Relaxed structures from a DFT study of Ni on Mo's site at the 1/2⟨111⟩ edge dislocation in Mo (Im-3m)

They can include metastable forms and reference structures, such as a clean host or a free molecule. Learned potentials proposed many of the starting structures, and made any amorphous part.

The defect in the dipole's cell (Mo608Ni), relaxed in PBEsol with the first 427 atoms held:
609
Lattice="39.4671 0 0 0.48 30.9928 -2.5555 0 0 7.6665" pbc="T T T"
Mo 0.737 15.525 -1.279
Mo 19.166 15.548 -1.276
Mo 3.352 15.666 -1.283
Mo 16.553 15.688 -1.271
Mo 5.978 15.79 -1.285
Mo 13.926 15.808 -1.269
Mo 8.623 15.868 -1.281
Mo 11.278 15.875 -1.274
Mo 3.249 20.169 -1.292
Mo 16.651 20.191 -1.264
Mo 5.921 20.255 -1.288
Mo 8.605 20.305 -1.281
Mo 11.294 20.31 -1.274
Mo 13.979 20.27 -1.267
Mo 19.516 24.539 -1.283
Mo 39.84 24.508 -1.276
Mo 3.116 24.606 -1.279
Mo 16.776 24.633 -1.279
Mo 5.853 24.684 -1.278
Mo 8.585 24.732 -1.278
Mo 11.314 24.739 -1.277
Mo 14.043 24.704 -1.277
Mo 22.545 28.731 -1.287
Mo 36.798 28.696 -1.271
Mo 39.632 28.833 -1.274
Mo 19.711 28.874 -1.284
Mo 2.982 28.958 -1.275
Mo 16.897 29.002 -1.282
Mo 5.782 29.067 -1.276
Mo 8.563 29.141 -1.276
Mo 14.105 29.103 -1.283
Mo 11.332 29.156 -1.281
Mo 7.921 9.15 -0.061
Mo 0.536 0.027 -0.001
Mo 17.433 0.123 -0.001
Mo 3.369 0.162 -0.002
Mo 6.193 0.287 -0.003
Mo 14.602 0.259 -0.001
Mo 8.998 0.365 -0.001
Mo 11.792 0.355 -0.001
Mo 26 4.092 0.002
Mo 28.751 4.053 -0.001
Mo 31.499 4.063 -0.003
Mo 34.255 4.121 -0.004
Mo 23.237 4.174 0.003
Mo 37.024 4.211 -0.005
Mo 0.342 4.321 -0.009
Mo 20.457 4.281 0.006
Mo 3.151 4.448 -0.015
Mo 17.654 4.41 0.012
Mo 6.005 4.602 -0.018
Mo 14.806 4.567 0.015
Mo 11.882 4.737 0
Mo 8.942 4.756 -0.001
Mo 26.061 8.509 -0.007
Mo 28.769 8.474 -0.003
Mo 31.477 8.481 0.001
Mo 34.185 8.527 0.005
Mo 23.36 8.578 -0.009
Mo 36.887 8.604 0.007
Mo 20.668 8.673 -0.008
Mo 39.581 8.703 0.005
Mo 2.783 8.817 0
Mo 17.996 8.785 -0.003
Mo 15.368 8.926 0.015
Mo 5.402 8.957 -0.021
Mo 10.372 9.237 0.008
Mo 39.395 13.207 0.009
Mo 2.541 13.349 0.006
Mo 18.233 13.32 -0.008
Mo 5.145 13.5 0.004
Mo 15.631 13.474 -0.004
Mo 7.76 13.626 0.002
Mo 13.021 13.609 -0.001
Mo 10.391 13.67 0
Mo 2.426 17.883 -0.013
Mo 18.353 17.864 0.012
Mo 5.066 17.995 -0.012
Mo 15.719 17.981 0.014
Mo 7.724 18.072 -0.007
Mo 10.396 18.096 0.002
Mo 13.065 18.064 0.01
Mo 2.286 22.367 -0.008
Mo 15.813 22.448 0.007
Mo 18.508 22.36 0.006
Mo 4.986 22.452 -0.007
Mo 7.693 22.509 -0.004
Mo 10.401 22.529 0.001
Mo 13.109 22.507 0.004
Mo 21.483 26.634 -0.013
Mo 38.8 26.642 0.008
Mo 2.124 26.756 0.004
Mo 18.688 26.756 -0.007
Mo 4.898 26.854 0.002
Mo 7.657 26.924 0.001
Mo 10.407 26.95 0
Mo 13.156 26.926 -0.003
Mo 15.914 26.857 -0.004
Mo 30.145 30.628 -0.002
Mo 27.348 30.669 -0.003
Mo 32.944 30.681 0
Mo 24.531 30.783 -0.001
Mo 35.763 30.797 -0.001
Mo 21.696 30.924 -0.001
Mo 38.594 30.931 -0.001
Mo 12.836 9.119 0.058
Mo 4.847 6.682 1.25
Mo 7.726 6.818 1.226
Mo 30.587 1.847 1.276
Mo 25.041 1.926 1.281
Mo 27.819 1.855 1.279
Mo 33.362 1.905 1.274
Mo 22.242 2.038 1.281
Mo 36.157 2.006 1.274
Mo 38.969 2.127 1.272
Mo 19.421 2.17 1.283
Mo 2.33 2.26 1.269
Mo 16.58 2.319 1.285
Mo 5.179 2.408 1.269
Mo 8.033 2.543 1.271
Mo 13.721 2.477 1.281
Mo 10.875 2.571 1.279
Mo 25.12 6.316 1.276
Mo 27.85 6.268 1.276
Mo 30.578 6.262 1.276
Mo 33.309 6.298 1.277
Mo 22.385 6.396 1.278
Mo 36.044 6.367 1.277
Mo 19.643 6.496 1.283
Mo 38.785 6.46 1.275
Mo 2.066 6.567 1.267
Mo 16.886 6.612 1.296
Mo 14.068 6.742 1.31
Mo 11.056 6.852 1.3
Mo 22.534 10.842 1.262
Mo 38.594 10.906 1.29
Mo 1.764 11.03 1.288
Mo 19.887 10.957 1.265
Mo 17.268 11.093 1.27
Mo 4.369 11.178 1.281
Mo 14.681 11.264 1.281
Mo 6.945 11.353 1.271
Mo 12.107 11.42 1.286
Mo 9.524 11.462 1.274
Mo 1.608 15.573 1.275
Mo 17.425 15.642 1.284
Mo 4.225 15.71 1.271
Mo 6.857 15.822 1.271
Mo 14.804 15.772 1.287
Mo 9.509 15.879 1.276
Mo 12.163 15.86 1.284
Mo 1.477 20.097 1.264
Mo 4.138 20.201 1.263
Mo 14.872 20.248 1.29
Mo 17.538 20.157 1.291
Mo 6.814 20.276 1.27
Mo 9.502 20.311 1.276
Mo 12.19 20.302 1.284
Mo 1.288 24.542 1.279
Mo 4.029 24.635 1.277
Mo 17.689 24.604 1.276
Mo 6.765 24.704 1.276
Mo 9.495 24.739 1.278
Mo 12.223 24.732 1.278
Mo 14.953 24.684 1.278
Mo 23.495 28.68 1.269
Mo 37.745 28.743 1.284
Mo 20.653 28.828 1.27
Mo 1.106 28.876 1.282
Mo 3.917 28.997 1.28
Mo 17.833 28.961 1.272
Mo 6.712 29.097 1.28
Mo 12.255 29.145 1.275
Mo 15.033 29.074 1.272
Mo 9.486 29.154 1.278
Mo 37.95 4.246 2.55
Mo 1.275 4.361 2.545
Mo 4.096 4.495 2.539
Mo 6.971 4.659 2.537
Mo 26.964 8.493 2.55
Mo 21.564 8.639 2.547
Mo 24.26 8.552 2.547
Mo 6.254 9.014 2.521
Mo 8.748 9.203 2.507
Mo 19.102 13.271 2.546
Mo 3.303 17.923 2.542
Mo 5.95 18.025 2.544
Mo 3.185 22.398 2.547
Mo 5.887 22.475 2.549
Mo 19.617 26.718 2.547
Mo 1.48 0.072 2.554
Mo 18.378 0.075 2.554
Mo 4.312 0.206 2.554
Mo 15.544 0.216 2.554
Mo 7.13 0.321 2.553
Mo 12.727 0.331 2.556
Mo 9.93 0.373 2.554
Mo 24.16 4.143 2.558
Mo 26.917 4.074 2.557
Mo 29.666 4.051 2.554
Mo 32.417 4.078 2.552
Mo 35.176 4.148 2.552
Mo 21.386 4.243 2.561
Mo 18.592 4.365 2.566
Mo 15.761 4.51 2.57
Mo 12.871 4.684 2.567
Mo 9.923 4.78 2.555
Mo 29.671 8.472 2.554
Mo 32.38 8.492 2.558
Mo 35.087 8.55 2.561
Mo 37.787 8.635 2.562
Mo 1.008 8.739 2.56
Mo 18.882 8.746 2.551
Mo 3.665 8.86 2.552
Mo 16.235 8.876 2.562
Mo 13.665 9.045 2.599
Mo 11.18 9.222 2.593
Mo 0.801 13.253 2.564
Mo 3.409 13.399 2.561
Mo 16.498 13.422 2.551
Mo 6.015 13.547 2.559
Mo 13.892 13.569 2.553
Mo 8.635 13.652 2.557
Mo 11.269 13.661 2.556
Mo 16.6 17.945 2.569
Mo 13.952 18.041 2.567
Mo 8.614 18.086 2.55
Mo 11.287 18.092 2.56
Mo 16.712 22.421 2.562
Mo 8.596 22.52 2.553
Mo 11.304 22.526 2.557
Mo 14.012 22.491 2.56
Mo 39.732 26.682 2.562
Mo 3.05 26.791 2.558
Mo 16.837 26.826 2.55
Mo 5.819 26.882 2.557
Mo 8.574 26.938 2.556
Mo 11.323 26.948 2.554
Mo 14.074 26.907 2.552
Mo 28.282 30.645 2.554
Mo 31.076 30.636 2.555
Mo 25.472 30.74 2.554
Mo 33.881 30.716 2.556
Mo 36.706 30.841 2.555
Mo 22.642 30.876 2.555
Mo 39.539 30.976 2.555
Mo 28.742 1.844 3.833
Mo 25.969 1.896 3.836
Mo 31.511 1.86 3.83
Mo 34.292 1.935 3.829
Mo 23.177 1.997 3.836
Mo 37.092 2.045 3.829
Mo 20.364 2.124 3.837
Mo 0.443 2.17 3.827
Mo 3.277 2.308 3.824
Mo 17.53 2.267 3.84
Mo 14.674 2.425 3.839
Mo 6.132 2.458 3.825
Mo 8.98 2.568 3.826
Mo 11.822 2.555 3.837
Mo 26.031 6.296 3.831
Mo 28.759 6.262 3.831
Mo 31.488 6.269 3.831
Mo 34.22 6.318 3.832
Mo 23.297 6.366 3.832
Mo 36.957 6.397 3.832
Mo 0.233 6.494 3.828
Mo 20.558 6.461 3.835
Mo 2.987 6.605 3.816
Mo 17.809 6.572 3.845
Mo 5.788 6.724 3.801
Mo 8.73 6.847 3.791
Mo 36.823 10.834 3.845
Mo 20.767 10.916 3.819
Mo 39.476 10.945 3.845
Mo 18.138 11.045 3.824
Mo 2.636 11.076 3.842
Mo 5.231 11.236 3.833
Mo 15.54 11.203 3.832
Mo 7.805 11.399 3.826
Mo 12.967 11.376 3.841
Mo 10.387 11.468 3.835
Mo 2.48 15.62 3.828
Mo 18.296 15.595 3.837
Mo 15.679 15.732 3.841
Mo 5.101 15.752 3.825
Mo 7.739 15.848 3.828
Mo 13.045 15.837 3.841
Mo 10.394 15.881 3.835
Mo 2.362 20.134 3.819
Mo 18.423 20.121 3.846
Mo 5.028 20.23 3.821
Mo 15.762 20.221 3.846
Mo 7.709 20.293 3.827
Mo 10.398 20.313 3.834
Mo 13.085 20.288 3.841
Mo 2.202 24.575 3.833
Mo 18.602 24.572 3.83
Mo 4.942 24.661 3.832
Mo 7.675 24.72 3.832
Mo 10.405 24.741 3.833
Mo 13.133 24.72 3.833
Mo 15.864 24.66 3.832
Mo 35.848 28.646 3.84
Mo 21.598 28.781 3.825
Mo 38.689 28.789 3.839
Mo 2.045 28.918 3.836
Mo 18.771 28.919 3.827
Mo 4.851 29.034 3.835
Mo 15.964 29.04 3.828
Mo 7.638 29.122 3.835
Mo 13.179 29.128 3.829
Mo 10.409 29.159 3.832
Mo 15.018 6.695 3.86
Mo 12.106 6.833 3.881
Mo 19.324 0.027 5.11
Mo 2.425 0.117 5.11
Mo 5.254 0.248 5.109
Mo 16.488 0.17 5.109
Mo 8.065 0.348 5.109
Mo 13.663 0.298 5.111
Mo 10.86 0.369 5.109
Mo 25.081 4.116 5.113
Mo 27.834 4.061 5.111
Mo 30.582 4.054 5.108
Mo 33.335 4.097 5.107
Mo 22.313 4.207 5.115
Mo 36.099 4.179 5.106
Mo 19.526 4.322 5.119
Mo 38.878 4.283 5.103
Mo 2.211 4.403 5.099
Mo 5.047 4.546 5.093
Mo 16.71 4.458 5.126
Mo 13.843 4.626 5.127
Mo 7.948 4.712 5.099
Mo 10.895 4.772 5.108
Mo 25.16 8.528 5.103
Mo 27.866 8.482 5.106
Mo 30.574 8.474 5.11
Mo 33.283 8.508 5.114
Mo 22.462 8.607 5.102
Mo 35.988 8.576 5.117
Mo 19.774 8.708 5.104
Mo 38.685 8.668 5.117
Mo 1.898 8.776 5.114
Mo 17.114 8.829 5.112
Mo 4.54 8.907 5.101
Mo 14.512 8.981 5.139
Mo 7.095 9.082 5.061
Mo 9.574 9.234 5.087
Mo 19.972 13.224 5.099
Mo 1.672 13.3 5.119
Mo 4.277 13.45 5.115
Mo 17.365 13.37 5.104
Mo 14.762 13.523 5.107
Mo 6.886 13.59 5.114
Mo 12.146 13.64 5.111
Mo 9.513 13.667 5.112
Mo 1.55 17.84 5.099
Mo 17.478 17.906 5.124
Mo 4.184 17.96 5.098
Mo 14.837 18.013 5.123
Mo 6.836 18.051 5.101
Mo 9.504 18.094 5.109
Mo 12.177 18.081 5.118
Mo 1.388 22.334 5.103
Mo 4.085 22.426 5.103
Mo 17.611 22.392 5.118
Mo 6.79 22.494 5.105
Mo 9.499 22.527 5.11
Mo 12.207 22.519 5.113
Mo 14.913 22.471 5.117
Mo 37.864 26.6 5.121
Mo 1.196 26.72 5.116
Mo 20.548 26.677 5.101
Mo 3.974 26.824 5.113
Mo 17.761 26.792 5.105
Mo 6.739 26.905 5.112
Mo 9.491 26.947 5.111
Mo 12.239 26.94 5.108
Mo 14.993 26.884 5.107
Mo 29.214 30.631 5.111
Mo 26.411 30.701 5.109
Mo 32.009 30.654 5.112
Mo 23.587 30.829 5.11
Mo 34.821 30.755 5.111
Mo 37.65 30.886 5.111
Mo 20.75 30.972 5.11
Mo 12.011 9.179 5.168
Mo 6.746 6.771 6.35
Mo 29.665 1.842 6.388
Mo 26.895 1.872 6.391
Mo 32.435 1.88 6.385
Mo 24.11 1.959 6.391
Mo 35.223 1.969 6.385
Mo 21.304 2.08 6.392
Mo 38.03 2.085 6.383
Mo 1.385 2.214 6.382
Mo 18.477 2.218 6.394
Mo 4.227 2.357 6.38
Mo 15.628 2.372 6.396
Mo 7.084 2.505 6.384
Mo 12.77 2.521 6.391
Mo 9.927 2.575 6.386
Mo 24.209 6.34 6.387
Mo 26.94 6.28 6.386
Mo 29.668 6.26 6.387
Mo 32.398 6.281 6.387
Mo 35.132 6.341 6.387
Mo 21.472 6.427 6.389
Mo 37.871 6.428 6.387
Mo 1.149 6.53 6.381
Mo 18.727 6.533 6.397
Mo 3.913 6.644 6.367
Mo 15.956 6.653 6.412
Mo 13.098 6.794 6.433
Mo 9.837 6.851 6.375
Mo 21.649 10.878 6.373
Mo 37.71 10.868 6.401
Mo 0.888 10.987 6.401
Mo 19.011 11 6.377
Mo 3.505 11.125 6.396
Mo 16.403 11.146 6.383
Mo 6.089 11.297 6.385
Mo 13.826 11.325 6.396
Mo 8.665 11.438 6.381
Mo 11.248 11.452 6.396
Ni 29.685 19.418 -1.281
Mo 27.107 19.628 -1.303
Mo 32.264 19.607 -1.257
Mo 24.541 19.798 -1.285
Mo 34.83 19.771 -1.273
Mo 37.429 19.929 -1.285
Mo 21.94 19.955 -1.273
Mo 0.591 20.057 -1.291
Mo 19.309 20.082 -1.267
Mo 27.976 24.152 -1.322
Mo 25.062 24.302 -1.31
Mo 22.268 24.426 -1.293
Mo 37.084 24.397 -1.263
Mo 28.255 28.44 -1.284
Mo 31.094 28.429 -1.273
Mo 33.942 28.543 -1.273
Mo 25.403 28.572 -1.285
Mo 31.342 24.136 -1.243
Mo 34.281 24.276 -1.246
Mo 28.886 21.746 -0.061
Mo 26.421 21.953 -0.054
Mo 28.787 12.914 -0.007
Mo 31.458 12.919 0.004
Mo 26.12 12.961 -0.013
Mo 34.121 12.981 0.009
Mo 23.474 13.057 -0.014
Mo 36.767 13.082 0.01
Mo 20.845 13.18 -0.012
Mo 28.799 17.327 0.008
Mo 26.189 17.438 -0.006
Mo 31.407 17.39 -0.023
Mo 34.048 17.46 -0.001
Mo 23.581 17.581 -0.002
Mo 36.656 17.608 -0.004
Mo 20.972 17.728 0.006
Mo 39.268 17.751 -0.009
Mo 31.308 21.766 0.047
Mo 33.804 21.997 0.042
Mo 23.846 22.121 -0.015
Mo 36.401 22.142 0.004
Mo 21.193 22.253 0.001
Mo 39.062 22.263 -0.004
Mo 30.154 26.211 -0.004
Mo 27.207 26.31 -0.015
Mo 33.1 26.34 0.016
Mo 24.315 26.488 -0.016
Mo 35.978 26.508 0.014
Mo 27.994 19.575 1.209
Mo 26.009 24.253 1.242
Mo 27.882 10.7 1.271
Mo 30.57 10.691 1.277
Mo 33.258 10.728 1.285
Mo 25.2 10.754 1.264
Mo 35.934 10.803 1.289
Mo 27.907 15.135 1.276
Mo 30.563 15.129 1.279
Mo 25.273 15.234 1.266
Mo 33.205 15.195 1.279
Mo 35.843 15.296 1.285
Mo 22.649 15.359 1.269
Mo 38.461 15.432 1.28
Mo 20.037 15.5 1.276
Mo 30.547 19.544 1.286
Mo 33.11 19.649 1.297
Mo 25.404 19.735 1.268
Mo 35.691 19.827 1.276
Mo 22.811 19.906 1.278
Mo 20.188 20.042 1.288
Mo 38.304 19.974 1.269
Mo 29.014 24.133 1.25
Mo 32.338 24.171 1.324
Mo 35.226 24.321 1.305
Mo 23.191 24.387 1.256
Mo 38.006 24.435 1.287
Mo 20.431 24.502 1.27
Mo 29.2 28.426 1.275
Mo 26.357 28.519 1.273
Mo 32.04 28.456 1.282
Mo 34.895 28.593 1.284
Mo 27.007 12.939 2.545
Mo 24.355 13.023 2.542
Mo 21.72 13.136 2.542
Mo 37.526 17.656 2.55
Mo 0.674 17.796 2.545
Mo 29.695 21.758 2.546
Mo 27.241 21.875 2.484
Mo 24.71 22.074 2.531
Mo 0.489 22.299 2.549
Mo 25.274 26.429 2.54
Mo 22.422 26.588 2.541
Mo 29.677 12.907 2.553
Mo 32.347 12.933 2.561
Mo 35.004 13.011 2.564
Mo 37.645 13.121 2.566
Mo 29.681 17.334 2.554
Mo 27.06 17.398 2.553
Mo 32.304 17.383 2.554
Mo 24.448 17.528 2.553
Mo 34.92 17.507 2.554
Mo 21.844 17.68 2.559
Mo 19.229 17.82 2.565
Mo 32.139 21.848 2.627
Mo 34.661 22.047 2.58
Mo 22.081 22.213 2.553
Mo 37.283 22.186 2.557
Mo 19.407 22.326 2.56
Mo 31.13 26.238 2.553
Mo 28.2 26.255 2.554
Mo 34.065 26.398 2.569
Mo 36.923 26.555 2.569
Mo 26.093 10.732 3.821
Mo 28.779 10.692 3.829
Mo 31.467 10.698 3.834
Mo 34.152 10.748 3.842
Mo 23.421 10.81 3.818
Mo 28.794 15.132 3.827
Mo 31.451 15.128 3.831
Mo 26.156 15.208 3.828
Mo 34.089 15.22 3.841
Mo 23.522 15.313 3.822
Mo 36.717 15.34 3.839
Mo 20.908 15.453 3.829
Mo 39.332 15.479 3.834
Mo 28.822 19.556 3.821
Mo 26.261 19.673 3.81
Mo 33.968 19.708 3.841
Mo 23.679 19.854 3.832
Mo 36.559 19.88 3.831
Mo 21.064 19.999 3.84
Mo 39.181 20.016 3.821
Mo 30.26 24.132 3.849
Mo 26.992 24.194 3.788
Mo 24.121 24.347 3.805
Mo 21.348 24.465 3.823
Mo 38.924 24.472 3.839
Mo 30.149 28.423 3.834
Mo 27.307 28.475 3.828
Mo 32.989 28.495 3.836
Mo 24.449 28.625 3.825
Mo 31.375 19.56 3.896
Mo 33.329 24.227 3.87
Mo 36.159 24.359 3.855
Mo 27.896 12.923 5.102
Mo 30.567 12.912 5.112
Mo 25.237 12.991 5.097
Mo 33.235 12.953 5.119
Mo 35.887 13.045 5.121
Mo 22.596 13.096 5.097
Mo 38.521 13.164 5.121
Mo 30.564 17.321 5.1
Mo 27.957 17.402 5.131
Mo 33.176 17.42 5.113
Mo 25.319 17.481 5.108
Mo 22.713 17.631 5.113
Mo 35.787 17.558 5.11
Mo 38.398 17.704 5.104
Mo 20.102 17.774 5.119
Mo 28.07 21.792 5.054
Mo 25.569 22.025 5.071
Mo 35.521 22.094 5.126
Mo 22.964 22.168 5.105
Mo 38.17 22.226 5.108
Mo 20.301 22.291 5.113
Mo 29.182 26.218 5.114
Mo 32.127 26.285 5.122
Mo 26.237 26.369 5.094
Mo 23.366 26.54 5.095
Mo 35.027 26.456 5.126
Mo 30.496 21.734 5.159
Mo 32.957 21.922 5.167
Mo 26.987 10.714 6.38
Mo 29.674 10.69 6.386
Mo 32.363 10.711 6.392
Mo 24.311 10.78 6.374
Mo 35.043 10.774 6.399
Mo 29.678 15.125 6.386
Mo 27.03 15.169 6.377
Mo 32.329 15.159 6.395
Mo 24.396 15.272 6.378
Mo 34.967 15.256 6.396
Mo 21.778 15.406 6.382
Mo 37.589 15.386 6.393
